Relaxed crystal structures

NdCoGe (P4/nmm), relaxed in r2SCAN:
{"group": "P4/nmm", "origin": 2, "cell": {"a": 4.279, "c": 6.599}, "sites": [["Nd", "2c", 0.25, 0.25, 0.6948], ["Co", "2a", 0.75, 0.25, 0], ["Ge", "2c", 0.25, 0.25, 0.1911]]}

ErCoGe (P4/nmm), relaxed in r2SCAN:
{"group": "P4/nmm", "origin": 2, "cell": {"a": 4.147, "c": 6.278}, "sites": [["Er", "2c", 0.25, 0.25, 0.6965], ["Co", "2a", 0.75, 0.25, 0], ["Ge", "2c", 0.25, 0.25, 0.2081]]}

GdCoGe (P4/nmm), relaxed in r2SCAN:
{"group": "P4/nmm", "origin": 2, "cell": {"a": 4.173, "c": 6.494}, "sites": [["Gd", "2c", 0.25, 0.25, 0.6931], ["Co", "2a", 0.75, 0.25, 0], ["Ge", "2c", 0.25, 0.25, 0.2]]}

SmCoGe (P4/nmm), relaxed in r2SCAN:
{"group": "P4/nmm", "origin": 2, "cell": {"a": 4.243, "c": 6.482}, "sites": [["Sm", "2c", 0.25, 0.25, 0.6951], ["Co", "2a", 0.75, 0.25, 0], ["Ge", "2c", 0.25, 0.25, 0.1962]]}

YCoGe (P-62m), relaxed in r2SCAN:
{"group": "P-62m", "cell": {"a": 6.964, "c": 3.92}, "sites": [["Y", "3g", 0.5866, 0, 0.5], ["Co", "3f", 0.2355, 0, 0], ["Ge", "2c", "1/3", "2/3", 0], ["Ge", "1b", 0, 0, 0.5]]}

ErCoGe (P-62m), relaxed in r2SCAN:
{"group": "P-62m", "cell": {"a": 6.882, "c": 3.867}, "sites": [["Er", "3g", 0.5866, 0, 0.5], ["Co", "3f", 0.2374, 0, 0], ["Ge", "2c", "1/3", "2/3", 0], ["Ge", "1b", 0, 0, 0.5]]}

ErCoGe (P63mc), relaxed in r2SCAN:
{"group": "P6_3mc", "cell": {"a": 4.226, "c": 6.953}, "sites": [["Er", "2a", 0, 0, 0.25], ["Co", "2b", "1/3", "2/3", 0.0431], ["Ge", "2b", "1/3", "2/3", 0.4774]]}
